Relaxed structures from a DFT study of gaseous BaCl2; name: barium dichloride

They can include metastable forms and fragments. An ion may have rearranged or come apart. Learned potentials proposed many of the starting structures.

The neutral form of BaCl2 (1 Ba and 2 Cl atoms, singlet), relaxed in ωB97X-D3(BJ):
3
pbc="F F F"
Ba -0.017 -0.619 0.437
Cl 2.393 0.604 0.292
Cl -2.376 0.014 -0.729

The cation of BaCl2 (1 Ba and 2 Cl atoms, charge +1, doublet), relaxed in ωB97X-D3(BJ):
3
pbc="F F F"
Ba -0.018 -1.314 0.946
Cl 1.264 0.835 -0.203
Cl -1.246 0.479 -0.743

The anion of BaCl2 (1 Ba and 2 Cl atoms, charge -1, doublet), relaxed in ωB97X-D3(BJ):
3
pbc="F F F"
Ba -0.011 -0.775 0.557
Cl 2.319 0.713 0.222
Cl -2.308 0.062 -0.779
